Relaxed structures from a DFT study of an adlayer of atomic Ni on Si-terminated NiSi2(111)

They can include metastable forms and reference structures, such as a clean host or a free molecule. Learned potentials proposed many of the starting structures, and made any amorphous part.

A slab (Ni48Si72), relaxed in rev-vdW-DF2 with the first 54 atoms held:
120
Lattice="11.5344 0 0 -5.7672 9.9891 0 0 0 27.5" pbc="T T F"
Si 0 2.22 6
Si 3.845 2.22 6
Si 7.69 2.22 6
Si -1.922 5.55 6
Si 1.922 5.55 6
Si 5.767 5.55 6
Si -3.845 8.879 6
Si 0 8.879 6
Si 3.845 8.879 6
Ni 1.922 1.11 6.785
Ni 5.767 1.11 6.785
Ni 9.612 1.11 6.785
Ni 0 4.44 6.785
Ni 3.845 4.44 6.785
Ni 7.69 4.44 6.785
Ni -1.922 7.769 6.785
Ni 1.922 7.769 6.785
Ni 5.767 7.769 6.785
Si 0 0 7.57
Si 3.845 0 7.57
Si 7.69 0 7.57
Si -1.922 3.33 7.57
Si 1.922 3.33 7.57
Si 5.767 3.33 7.57
Si -3.845 6.659 7.57
Si 0 6.659 7.57
Si 3.845 6.659 7.57
Si 1.922 1.11 9.139
Si 5.767 1.11 9.139
Si 9.612 1.11 9.139
Si 0 4.44 9.139
Si 3.845 4.44 9.139
Si 7.69 4.44 9.139
Si -1.922 7.769 9.139
Si 1.922 7.769 9.139
Si 5.767 7.769 9.139
Ni 0 0 9.924
Ni 3.845 0 9.924
Ni 7.69 0 9.924
Ni -1.922 3.33 9.924
Ni 1.922 3.33 9.924
Ni 5.767 3.33 9.924
Ni -3.845 6.659 9.924
Ni 0 6.659 9.924
Ni 3.845 6.659 9.924
Si 0 2.22 10.709
Si 3.845 2.22 10.709
Si 7.69 2.22 10.709
Si -1.922 5.55 10.709
Si 1.922 5.55 10.709
Si 5.767 5.55 10.709
Si -3.845 8.879 10.709
Si 0 8.879 10.709
Si 3.845 8.879 10.709
Si 3.847 0.002 12.279
Si -1.911 3.31 12.287
Si 1.938 3.309 12.28
Si 5.776 3.323 12.283
Si -3.842 6.657 12.287
Si 0.019 6.655 12.281
Si 3.861 6.662 12.282
Si 1.94 9.985 12.283
Si 5.769 9.978 12.273
Ni 0.017 2.19 13.042
Ni -1.904 5.544 13.025
Ni 1.951 5.528 13.03
Ni -3.851 8.886 13.043
Ni 0.005 8.889 13.031
Ni 3.86 2.214 13.058
Ni 7.693 2.205 13.053
Ni 5.766 5.542 13.05
Ni 3.867 8.879 13.064
Si 1.939 7.766 13.847
Si 9.618 1.093 13.938
Si 0.011 4.421 13.875
Si 7.707 4.438 13.891
Si -1.921 7.765 13.879
Si 5.766 7.764 13.94
Si 1.939 1.105 13.976
Si 5.774 1.11 13.981
Si 3.861 4.424 13.979
Si 1.925 5.513 15.342
Si -0.02 8.883 15.343
Si 0.007 2.229 15.364
Si 3.864 2.217 15.389
Si 7.686 2.248 15.38
Si 5.798 5.514 15.377
Si -1.891 5.553 15.367
Si -3.82 8.86 15.363
Si 3.84 8.862 15.495
Ni 0.021 4.414 16.117
Ni 7.737 4.457 16.133
Ni -1.922 7.775 16.12
Ni 1.933 7.758 16.068
Ni 9.609 1.054 16.225
Ni 5.732 7.765 16.228
Ni 1.942 1.105 16.285
Ni 5.776 1.11 16.291
Ni 3.857 4.428 16.288
Si 5.692 9.93 17.126
Si 3.841 6.835 17.396
Si 2.095 9.873 17.391
Ni 1.922 5.597 17.532
Ni 0.06 8.835 17.53
Ni -0.051 2.158 17.568
Ni 3.853 2.212 17.588
Ni 7.761 2.153 17.571
Ni -1.851 5.572 17.572
Ni 5.756 5.613 17.571
Ni -3.912 8.843 17.567
Si 1.882 3.342 17.699
Si -1.915 9.92 17.68
Si 5.824 3.338 17.793
Si -3.83 6.649 18.143
Si -1.909 3.319 18.156
Si 0.085 6.696 18.4
Ni 2.135 7.877 18.495
Ni 0.056 4.409 18.63
Ni 7.677 4.415 18.608
Ni -1.908 7.813 18.634

A slab (Ni51Si72), relaxed in rev-vdW-DF2 with the first 54 atoms held:
123
Lattice="11.5344 0 0 -5.7672 9.9891 0 0 0 27.5" pbc="T T F"
Si 0 2.22 6
Si 3.845 2.22 6
Si 7.69 2.22 6
Si -1.922 5.55 6
Si 1.922 5.55 6
Si 5.767 5.55 6
Si -3.845 8.879 6
Si 0 8.879 6
Si 3.845 8.879 6
Ni 1.922 1.11 6.785
Ni 5.767 1.11 6.785
Ni 9.612 1.11 6.785
Ni 0 4.44 6.785
Ni 3.845 4.44 6.785
Ni 7.69 4.44 6.785
Ni -1.922 7.769 6.785
Ni 1.922 7.769 6.785
Ni 5.767 7.769 6.785
Si 0 0 7.57
Si 3.845 0 7.57
Si 7.69 0 7.57
Si -1.922 3.33 7.57
Si 1.922 3.33 7.57
Si 5.767 3.33 7.57
Si -3.845 6.659 7.57
Si 0 6.659 7.57
Si 3.845 6.659 7.57
Si 1.922 1.11 9.139
Si 5.767 1.11 9.139
Si 9.612 1.11 9.139
Si 0 4.44 9.139
Si 3.845 4.44 9.139
Si 7.69 4.44 9.139
Si -1.922 7.769 9.139
Si 1.922 7.769 9.139
Si 5.767 7.769 9.139
Ni 0 0 9.924
Ni 3.845 0 9.924
Ni 7.69 0 9.924
Ni -1.922 3.33 9.924
Ni 1.922 3.33 9.924
Ni 5.767 3.33 9.924
Ni -3.845 6.659 9.924
Ni 0 6.659 9.924
Ni 3.845 6.659 9.924
Si 0 2.22 10.709
Si 3.845 2.22 10.709
Si 7.69 2.22 10.709
Si -1.922 5.55 10.709
Si 1.922 5.55 10.709
Si 5.767 5.55 10.709
Si -3.845 8.879 10.709
Si 0 8.879 10.709
Si 3.845 8.879 10.709
Si -1.907 3.321 12.28
Si 1.927 3.327 12.294
Si 5.777 3.324 12.284
Si -3.835 6.654 12.284
Si 0.015 6.65 12.28
Si 3.849 6.657 12.294
Si -5.763 9.986 12.294
Si -1.913 9.983 12.284
Si 1.938 9.98 12.28
Ni 3.853 2.215 13.033
Ni 7.709 2.208 13.024
Ni -1.902 5.538 13.024
Ni 5.775 5.545 13.033
Ni -3.837 8.874 13.033
Ni 0.02 8.868 13.024
Ni -0.001 2.22 13.059
Ni 1.922 5.55 13.058
Ni 3.844 8.879 13.058
Si 1.929 1.106 13.919
Si 5.778 1.104 13.889
Si 3.851 4.436 13.919
Si 7.7 4.433 13.889
Si -1.912 7.763 13.889
Si 5.773 7.766 13.919
Si 9.621 1.104 13.978
Si 0.009 4.434 13.979
Si 1.932 7.764 13.978
Si 0.011 8.873 15.35
Si 0.023 2.205 15.408
Si 3.853 2.215 15.389
Si 7.7 2.213 15.35
Si -1.911 5.543 15.35
Si 1.946 5.536 15.407
Si 5.776 5.544 15.39
Si -3.837 8.874 15.39
Si 3.869 8.866 15.408
Ni 5.782 1.101 16.121
Ni 7.704 4.431 16.121
Ni -1.907 7.761 16.121
Ni 1.962 1.088 16.161
Ni 3.883 4.417 16.161
Ni 5.806 7.746 16.161
Ni 9.614 1.107 16.264
Ni 0.004 4.437 16.266
Ni 1.926 7.768 16.265
Ni 7.663 2.235 17.544
Ni -1.95 5.565 17.543
Ni -0.027 8.894 17.543
Ni -0.011 2.225 17.608
Ni 3.866 2.208 17.609
Ni 5.788 5.537 17.61
Ni 1.912 5.556 17.608
Ni -3.825 8.867 17.61
Ni 3.835 8.885 17.609
Si 7.679 0.006 17.781
Si 9.601 3.336 17.783
Si -0.011 6.665 17.783
Si 11.505 0.016 18.131
Si 1.893 3.346 18.122
Si 3.816 6.676 18.128
Si 3.844 0 18.258
Si 5.767 3.329 18.262
Si -3.845 6.66 18.263
Ni 1.895 1.126 18.692
Ni 5.822 1.078 18.683
Ni 7.745 4.408 18.683
Ni 3.817 4.455 18.693
Ni -1.867 7.737 18.684
Ni 5.739 7.785 18.693

A slab (Ni51Si72), relaxed in rev-vdW-DF2 with the first 54 atoms held:
123
Lattice="11.5344 0 0 -5.7672 9.9891 0 0 0 27.5" pbc="T T F"
Si 0 2.22 6
Si 3.845 2.22 6
Si 7.69 2.22 6
Si -1.922 5.55 6
Si 1.922 5.55 6
Si 5.767 5.55 6
Si -3.845 8.879 6
Si 0 8.879 6
Si 3.845 8.879 6
Ni 1.922 1.11 6.785
Ni 5.767 1.11 6.785
Ni 9.612 1.11 6.785
Ni 0 4.44 6.785
Ni 3.845 4.44 6.785
Ni 7.69 4.44 6.785
Ni -1.922 7.769 6.785
Ni 1.922 7.769 6.785
Ni 5.767 7.769 6.785
Si 0 0 7.57
Si 3.845 0 7.57
Si 7.69 0 7.57
Si -1.922 3.33 7.57
Si 1.922 3.33 7.57
Si 5.767 3.33 7.57
Si -3.845 6.659 7.57
Si 0 6.659 7.57
Si 3.845 6.659 7.57
Si 1.922 1.11 9.139
Si 5.767 1.11 9.139
Si 9.612 1.11 9.139
Si 0 4.44 9.139
Si 3.845 4.44 9.139
Si 7.69 4.44 9.139
Si -1.922 7.769 9.139
Si 1.922 7.769 9.139
Si 5.767 7.769 9.139
Ni 0 0 9.924
Ni 3.845 0 9.924
Ni 7.69 0 9.924
Ni -1.922 3.33 9.924
Ni 1.922 3.33 9.924
Ni 5.767 3.33 9.924
Ni -3.845 6.659 9.924
Ni 0 6.659 9.924
Ni 3.845 6.659 9.924
Si 0 2.22 10.709
Si 3.845 2.22 10.709
Si 7.69 2.22 10.709
Si -1.922 5.55 10.709
Si 1.922 5.55 10.709
Si 5.767 5.55 10.709
Si -3.845 8.879 10.709
Si 0 8.879 10.709
Si 3.845 8.879 10.709
Si -1.912 3.319 12.279
Si 1.932 3.326 12.295
Si 5.782 3.321 12.288
Si -3.834 6.651 12.278
Si 0.017 6.652 12.287
Si 3.855 6.658 12.293
Si -5.76 9.983 12.287
Si -1.904 9.984 12.285
Si 1.939 9.981 12.286
Ni -0.001 2.21 13.044
Ni 3.857 2.215 13.037
Ni 7.712 2.211 13.039
Ni -1.918 5.538 13.021
Ni 5.783 5.541 13.033
Ni -3.829 8.873 13.022
Ni 0.023 8.869 13.039
Ni 1.937 5.553 13.051
Ni 3.85 8.881 13.057
Si 1.931 1.105 13.904
Si 5.782 1.103 13.911
Si 0.008 4.439 13.911
Si 3.857 4.435 13.925
Si 7.699 4.431 13.928
Si -1.906 7.759 13.896
Si 5.782 7.765 13.908
Si 9.619 1.103 13.987
Si 1.938 7.764 13.974
Si 0.016 2.212 15.385
Si 3.848 2.213 15.395
Si 7.695 2.214 15.377
Si -1.922 5.545 15.353
Si 1.942 5.537 15.415
Si 5.774 5.543 15.381
Si -3.815 8.881 15.361
Si 0.017 8.862 15.387
Si 3.869 8.862 15.408
Ni 1.942 1.095 16.141
Ni 5.773 1.094 16.148
Ni -0.005 4.44 16.147
Ni -1.908 7.757 16.131
Ni 5.825 7.761 16.142
Ni 3.869 4.419 16.168
Ni 7.696 4.44 16.187
Ni 9.621 1.105 16.281
Ni 1.936 7.754 16.252
Ni 0.06 2.19 17.587
Ni 3.815 2.195 17.618
Ni 7.714 2.301 17.575
Ni -1.979 5.537 17.554
Ni 5.816 5.519 17.593
Ni 1.937 5.565 17.637
Ni 0.018 8.847 17.599
Ni -3.802 8.908 17.568
Ni 3.815 8.868 17.612
Si 7.696 0.056 17.825
Si -1.857 3.312 17.803
Si -3.85 6.681 18.03
Si 5.768 3.322 18.091
Si -0.013 6.632 18.052
Si 3.859 6.66 18.133
Si 5.745 9.978 18.056
Si 1.925 3.338 18.338
Si -1.882 9.974 18.279
Ni 1.91 1.079 18.73
Ni 5.836 1.112 18.659
Ni -0.038 4.434 18.666
Ni 3.876 4.451 18.705
Ni -1.913 7.729 18.687
Ni 5.768 7.774 18.662

A slab (Ni51Si72), relaxed in rev-vdW-DF2 with the first 54 atoms held:
123
Lattice="11.5344 0 0 -5.7672 9.9891 0 0 0 27.5" pbc="T T F"
Si 0 2.22 6
Si 3.845 2.22 6
Si 7.69 2.22 6
Si -1.922 5.55 6
Si 1.922 5.55 6
Si 5.767 5.55 6
Si -3.845 8.879 6
Si 0 8.879 6
Si 3.845 8.879 6
Ni 1.922 1.11 6.785
Ni 5.767 1.11 6.785
Ni 9.612 1.11 6.785
Ni 0 4.44 6.785
Ni 3.845 4.44 6.785
Ni 7.69 4.44 6.785
Ni -1.922 7.769 6.785
Ni 1.922 7.769 6.785
Ni 5.767 7.769 6.785
Si 0 0 7.57
Si 3.845 0 7.57
Si 7.69 0 7.57
Si -1.922 3.33 7.57
Si 1.922 3.33 7.57
Si 5.767 3.33 7.57
Si -3.845 6.659 7.57
Si 0 6.659 7.57
Si 3.845 6.659 7.57
Si 1.922 1.11 9.139
Si 5.767 1.11 9.139
Si 9.612 1.11 9.139
Si 0 4.44 9.139
Si 3.845 4.44 9.139
Si 7.69 4.44 9.139
Si -1.922 7.769 9.139
Si 1.922 7.769 9.139
Si 5.767 7.769 9.139
Ni 0 0 9.924
Ni 3.845 0 9.924
Ni 7.69 0 9.924
Ni -1.922 3.33 9.924
Ni 1.922 3.33 9.924
Ni 5.767 3.33 9.924
Ni -3.845 6.659 9.924
Ni 0 6.659 9.924
Ni 3.845 6.659 9.924
Si 0 2.22 10.709
Si 3.845 2.22 10.709
Si 7.69 2.22 10.709
Si -1.922 5.55 10.709
Si 1.922 5.55 10.709
Si 5.767 5.55 10.709
Si -3.845 8.879 10.709
Si 0 8.879 10.709
Si 3.845 8.879 10.709
Si -1.91 3.323 12.288
Si 1.933 3.323 12.286
Si 5.779 3.322 12.288
Si -3.834 6.653 12.286
Si 0.012 6.652 12.288
Si 3.857 6.653 12.288
Si -5.755 9.981 12.288
Si -1.91 9.982 12.288
Si 1.933 9.983 12.286
Ni 0.012 2.215 13.038
Ni 3.857 2.213 13.038
Ni 7.7 2.212 13.038
Ni -1.91 5.542 13.037
Ni 1.932 5.542 13.038
Ni 5.779 5.545 13.038
Ni -3.835 8.871 13.038
Ni 0.012 8.874 13.038
Ni 3.857 8.872 13.038
Si 1.933 1.103 13.923
Si 5.776 1.105 13.924
Si 9.623 1.104 13.923
Si 0.009 4.434 13.924
Si 3.856 4.434 13.923
Si 7.7 4.433 13.923
Si -1.911 7.764 13.923
Si 1.933 7.762 13.923
Si 5.776 7.764 13.924
Si 0.015 2.215 15.392
Si 3.855 2.214 15.393
Si 7.701 2.209 15.392
Si -1.912 5.543 15.393
Si 1.934 5.538 15.392
Si 5.782 5.545 15.392
Si -3.833 8.868 15.392
Si 0.015 8.875 15.392
Si 3.855 8.873 15.393
Ni 1.937 1.095 16.164
Ni 5.778 1.103 16.17
Ni 9.632 1.104 16.164
Ni 0.011 4.433 16.17
Ni 3.864 4.434 16.164
Ni 7.704 4.425 16.164
Ni -1.903 7.764 16.164
Ni 1.936 7.755 16.164
Ni 5.779 7.763 16.17
Ni 3.95 2.159 17.613
Ni 7.605 2.15 17.611
Ni 0.018 2.328 17.611
Ni -1.818 5.489 17.613
Ni 1.837 5.48 17.611
Ni 5.785 5.657 17.611
Ni -3.93 8.81 17.611
Ni 3.95 8.818 17.613
Ni 0.018 8.987 17.611
Si 0.012 0.069 18.076
Si 2.001 3.284 18.11
Si 9.558 3.284 18.076
Si 5.779 3.399 18.076
Si -3.766 6.614 18.11
Si 3.791 6.614 18.076
Si 0.012 6.729 18.076
Si -1.976 9.944 18.076
Si 2.001 9.943 18.11
Ni 1.933 1.098 18.687
Ni 9.627 1.106 18.687
Ni 3.86 4.436 18.687
Ni 7.701 4.428 18.687
Ni -1.907 7.765 18.687
Ni 1.933 7.757 18.687

A slab (Ni54Si72), relaxed in rev-vdW-DF2 with the first 54 atoms held:
126
Lattice="11.5344 0 0 -5.7672 9.9891 0 0 0 27.5" pbc="T T F"
Si 0 2.22 6
Si 3.845 2.22 6
Si 7.69 2.22 6
Si -1.922 5.55 6
Si 1.922 5.55 6
Si 5.767 5.55 6
Si -3.845 8.879 6
Si 0 8.879 6
Si 3.845 8.879 6
Ni 1.922 1.11 6.785
Ni 5.767 1.11 6.785
Ni 9.612 1.11 6.785
Ni 0 4.44 6.785
Ni 3.845 4.44 6.785
Ni 7.69 4.44 6.785
Ni -1.922 7.769 6.785
Ni 1.922 7.769 6.785
Ni 5.767 7.769 6.785
Si 0 0 7.57
Si 3.845 0 7.57
Si 7.69 0 7.57
Si -1.922 3.33 7.57
Si 1.922 3.33 7.57
Si 5.767 3.33 7.57
Si -3.845 6.659 7.57
Si 0 6.659 7.57
Si 3.845 6.659 7.57
Si 1.922 1.11 9.139
Si 5.767 1.11 9.139
Si 9.612 1.11 9.139
Si 0 4.44 9.139
Si 3.845 4.44 9.139
Si 7.69 4.44 9.139
Si -1.922 7.769 9.139
Si 1.922 7.769 9.139
Si 5.767 7.769 9.139
Ni 0 0 9.924
Ni 3.845 0 9.924
Ni 7.69 0 9.924
Ni -1.922 3.33 9.924
Ni 1.922 3.33 9.924
Ni 5.767 3.33 9.924
Ni -3.845 6.659 9.924
Ni 0 6.659 9.924
Ni 3.845 6.659 9.924
Si 0 2.22 10.709
Si 3.845 2.22 10.709
Si 7.69 2.22 10.709
Si -1.922 5.55 10.709
Si 1.922 5.55 10.709
Si 5.767 5.55 10.709
Si -3.845 8.879 10.709
Si 0 8.879 10.709
Si 3.845 8.879 10.709
Si -1.911 3.323 12.289
Si 1.934 3.323 12.289
Si 5.779 3.323 12.289
Si -3.833 6.652 12.289
Si 0.012 6.652 12.289
Si 3.857 6.652 12.289
Si -5.755 9.982 12.289
Si -1.911 9.982 12.289
Si 1.934 9.982 12.288
Ni 0.012 2.213 13.038
Ni 3.856 2.213 13.038
Ni 7.701 2.213 13.038
Ni -1.911 5.543 13.038
Ni 1.934 5.543 13.038
Ni 5.779 5.543 13.038
Ni -3.833 8.872 13.038
Ni 0.012 8.873 13.038
Ni 3.856 8.873 13.038
Si 1.933 1.103 13.928
Si 5.778 1.104 13.927
Si 9.623 1.104 13.927
Si 0.011 4.434 13.927
Si 3.856 4.433 13.928
Si 7.7 4.433 13.927
Si -1.911 7.763 13.927
Si 1.933 7.763 13.927
Si 5.778 7.763 13.927
Si 0.013 2.213 15.392
Si 3.857 2.212 15.393
Si 7.703 2.211 15.393
Si -1.911 5.543 15.393
Si 1.936 5.541 15.393
Si 5.781 5.543 15.393
Si -3.832 8.87 15.393
Si 0.013 8.873 15.393
Si 3.856 8.872 15.392
Ni 1.938 1.099 16.167
Ni 5.784 1.101 16.166
Ni 9.63 1.1 16.166
Ni 0.016 4.431 16.166
Ni 3.863 4.429 16.167
Ni 7.707 4.427 16.166
Ni -1.904 7.76 16.166
Ni 1.939 7.76 16.166
Ni 5.783 7.761 16.166
Ni 0.012 2.215 17.613
Ni 3.854 2.213 17.613
Ni 7.702 2.211 17.613
Ni -1.914 5.543 17.614
Ni 1.935 5.541 17.613
Ni 5.78 5.545 17.614
Ni -3.832 8.87 17.614
Ni 0.012 8.874 17.613
Ni 3.854 8.873 17.613
Si -1.911 3.323 18.173
Si 1.934 3.323 18.181
Si 5.779 3.323 18.166
Si -3.833 6.653 18.189
Si 0.012 6.653 18.167
Si 3.857 6.653 18.173
Si -5.755 9.982 18.164
Si -1.911 9.982 18.173
Si 1.934 9.982 18.181
Ni 1.932 1.101 18.736
Ni 5.776 1.105 18.737
Ni 9.625 1.104 18.736
Ni 0.009 4.436 18.736
Ni 3.858 4.434 18.736
Ni 7.699 4.431 18.738
Ni -1.909 7.763 18.737
Ni 1.932 7.761 18.736
Ni 5.776 7.766 18.737

A slab (Ni54Si72), relaxed in rev-vdW-DF2 with the first 54 atoms held:
126
Lattice="11.5344 0 0 -5.7672 9.9891 0 0 0 27.5" pbc="T T F"
Si 0 2.22 6
Si 3.845 2.22 6
Si 7.69 2.22 6
Si -1.922 5.55 6
Si 1.922 5.55 6
Si 5.767 5.55 6
Si -3.845 8.879 6
Si 0 8.879 6
Si 3.845 8.879 6
Ni 1.922 1.11 6.785
Ni 5.767 1.11 6.785
Ni 9.612 1.11 6.785
Ni 0 4.44 6.785
Ni 3.845 4.44 6.785
Ni 7.69 4.44 6.785
Ni -1.922 7.769 6.785
Ni 1.922 7.769 6.785
Ni 5.767 7.769 6.785
Si 0 0 7.57
Si 3.845 0 7.57
Si 7.69 0 7.57
Si -1.922 3.33 7.57
Si 1.922 3.33 7.57
Si 5.767 3.33 7.57
Si -3.845 6.659 7.57
Si 0 6.659 7.57
Si 3.845 6.659 7.57
Si 1.922 1.11 9.139
Si 5.767 1.11 9.139
Si 9.612 1.11 9.139
Si 0 4.44 9.139
Si 3.845 4.44 9.139
Si 7.69 4.44 9.139
Si -1.922 7.769 9.139
Si 1.922 7.769 9.139
Si 5.767 7.769 9.139
Ni 0 0 9.924
Ni 3.845 0 9.924
Ni 7.69 0 9.924
Ni -1.922 3.33 9.924
Ni 1.922 3.33 9.924
Ni 5.767 3.33 9.924
Ni -3.845 6.659 9.924
Ni 0 6.659 9.924
Ni 3.845 6.659 9.924
Si 0 2.22 10.709
Si 3.845 2.22 10.709
Si 7.69 2.22 10.709
Si -1.922 5.55 10.709
Si 1.922 5.55 10.709
Si 5.767 5.55 10.709
Si -3.845 8.879 10.709
Si 0 8.879 10.709
Si 3.845 8.879 10.709
Si -1.916 3.326 12.284
Si 1.938 3.328 12.282
Si 5.782 3.324 12.286
Si -3.833 6.649 12.286
Si 0.011 6.654 12.293
Si 3.857 6.653 12.293
Si -5.758 9.977 12.282
Si -1.908 9.981 12.287
Si 1.933 9.983 12.293
Ni 0.012 2.213 13.014
Ni 3.859 2.217 13.032
Ni 7.7 2.222 13.046
Ni -1.919 5.54 13.046
Ni 1.934 5.543 13.046
Ni 5.787 5.538 13.045
Ni -3.836 8.868 13.031
Ni 0.013 8.871 13.048
Ni 3.856 8.873 13.046
Si 1.94 1.1 13.899
Si 5.777 1.105 13.928
Si 9.618 1.104 13.919
Si 0.008 4.438 13.919
Si 3.856 4.436 13.927
Si -1.914 7.763 13.928
Si 1.938 7.761 13.943
Si 5.776 7.761 13.927
Si 7.701 4.433 13.973
Si 0.024 2.206 15.312
Si 3.852 2.221 15.38
Si 7.694 2.214 15.4
Si -1.915 5.548 15.4
Si 1.932 5.539 15.415
Si 5.781 5.541 15.393
Si -3.843 8.873 15.38
Si 0.022 8.866 15.409
Si 3.86 8.876 15.415
Ni 1.954 1.092 16.137
Ni 5.765 1.1 16.168
Ni 9.627 1.109 16.161
Ni 0.008 4.428 16.161
Ni 3.862 4.433 16.169
Ni 7.704 4.431 16.25
Ni -1.915 7.776 16.168
Ni 1.95 7.754 16.189
Ni 5.782 7.757 16.169
Ni 0.051 2.191 17.481
Ni 3.809 2.21 17.597
Ni 7.705 2.227 17.616
Ni -1.921 5.532 17.616
Ni 5.796 5.533 17.608
Ni -3.854 8.915 17.597
Ni 0.022 8.867 17.631
Ni 1.924 5.53 17.65
Ni 3.862 8.888 17.65
Si -1.911 3.323 18.003
Si 5.776 3.317 18.001
Si -3.83 6.658 18
Si 3.863 6.649 18.216
Si -1.91 9.982 18.157
Si 7.706 0.014 18.256
Si 1.933 3.331 18.295
Si -0.004 6.639 18.256
Si -5.763 9.979 18.294
Ni 5.769 1.135 18.709
Ni 9.648 1.162 18.736
Ni -0.027 4.384 18.736
Ni 3.895 4.423 18.727
Ni 5.806 7.735 18.726
Ni -1.943 7.755 18.709
Ni 1.934 7.762 18.742
Ni 1.921 1.111 18.764
Ni 0.029 2.204 19.781

A slab (Ni55Si72), relaxed in rev-vdW-DF2 with the first 54 atoms held:
127
Lattice="11.5344 0 0 -5.7672 9.9891 0 0 0 27.5" pbc="T T F"
Si 0 2.22 6
Si 3.845 2.22 6
Si 7.69 2.22 6
Si -1.922 5.55 6
Si 1.922 5.55 6
Si 5.767 5.55 6
Si -3.845 8.879 6
Si 0 8.879 6
Si 3.845 8.879 6
Ni 1.922 1.11 6.785
Ni 5.767 1.11 6.785
Ni 9.612 1.11 6.785
Ni 0 4.44 6.785
Ni 3.845 4.44 6.785
Ni 7.69 4.44 6.785
Ni -1.922 7.769 6.785
Ni 1.922 7.769 6.785
Ni 5.767 7.769 6.785
Si 0 0 7.57
Si 3.845 0 7.57
Si 7.69 0 7.57
Si -1.922 3.33 7.57
Si 1.922 3.33 7.57
Si 5.767 3.33 7.57
Si -3.845 6.659 7.57
Si 0 6.659 7.57
Si 3.845 6.659 7.57
Si 1.922 1.11 9.139
Si 5.767 1.11 9.139
Si 9.612 1.11 9.139
Si 0 4.44 9.139
Si 3.845 4.44 9.139
Si 7.69 4.44 9.139
Si -1.922 7.769 9.139
Si 1.922 7.769 9.139
Si 5.767 7.769 9.139
Ni 0 0 9.924
Ni 3.845 0 9.924
Ni 7.69 0 9.924
Ni -1.922 3.33 9.924
Ni 1.922 3.33 9.924
Ni 5.767 3.33 9.924
Ni -3.845 6.659 9.924
Ni 0 6.659 9.924
Ni 3.845 6.659 9.924
Si 0 2.22 10.709
Si 3.845 2.22 10.709
Si 7.69 2.22 10.709
Si -1.922 5.55 10.709
Si 1.922 5.55 10.709
Si 5.767 5.55 10.709
Si -3.845 8.879 10.709
Si 0 8.879 10.709
Si 3.845 8.879 10.709
Si -1.913 3.322 12.289
Si 1.933 3.319 12.285
Si 5.779 3.323 12.29
Si -3.834 6.653 12.288
Si 0.008 6.655 12.286
Si 3.859 6.655 12.285
Si -5.757 9.983 12.289
Si -1.911 9.983 12.288
Si 1.934 9.984 12.289
Ni 0.011 2.213 13.041
Ni 3.854 2.212 13.041
Ni 7.701 2.213 13.044
Ni -1.913 5.543 13.041
Ni 1.934 5.543 13.023
Ni 5.779 5.545 13.041
Ni -3.833 8.873 13.039
Ni 0.01 8.874 13.041
Ni 3.856 8.873 13.041
Si 1.931 1.103 13.931
Si 5.774 1.105 13.933
Si 9.626 1.102 13.934
Si 0.005 4.432 13.922
Si 3.862 4.43 13.923
Si 7.698 4.436 13.933
Si -1.912 7.763 13.93
Si 1.932 7.769 13.923
Si 5.778 7.766 13.931
Si 1.938 5.54 15.329
Si 0.017 2.217 15.401
Si 3.846 2.21 15.401
Si 7.704 2.212 15.396
Si -1.916 5.545 15.399
Si 5.776 5.553 15.401
Si -3.829 8.87 15.39
Si 0.007 8.876 15.399
Si 3.856 8.866 15.401
Ni 1.932 1.089 16.174
Ni 5.778 1.106 16.175
Ni 9.636 1.096 16.176
Ni 0.005 4.434 16.166
Ni 3.874 4.423 16.168
Ni 7.698 4.432 16.175
Ni -1.908 7.761 16.172
Ni 1.93 7.769 16.166
Ni 5.79 7.771 16.174
Ni 1.94 5.54 17.5
Ni 0.022 2.23 17.63
Ni 3.838 2.223 17.629
Ni 7.705 2.211 17.612
Ni -1.904 5.545 17.627
Ni 5.761 5.554 17.629
Ni -3.831 8.871 17.613
Ni 0.013 8.865 17.627
Ni 3.847 8.854 17.63
Si 5.773 3.326 18.15
Si -5.762 9.986 18.146
Si -1.906 3.327 18.177
Si -3.836 6.647 18.171
Si 0.01 6.654 18.216
Si -1.907 9.987 18.172
Si 1.933 9.976 18.176
Si 1.933 3.324 18.273
Si 3.855 6.654 18.274
Ni 1.928 1.09 18.748
Ni 5.778 1.109 18.733
Ni 9.624 1.103 18.732
Ni 7.696 4.431 18.733
Ni -1.92 7.768 18.746
Ni 5.788 7.774 18.748
Ni 3.838 4.443 18.764
Ni 0.031 4.453 18.762
Ni 1.926 7.736 18.762
Ni 1.938 5.541 19.799
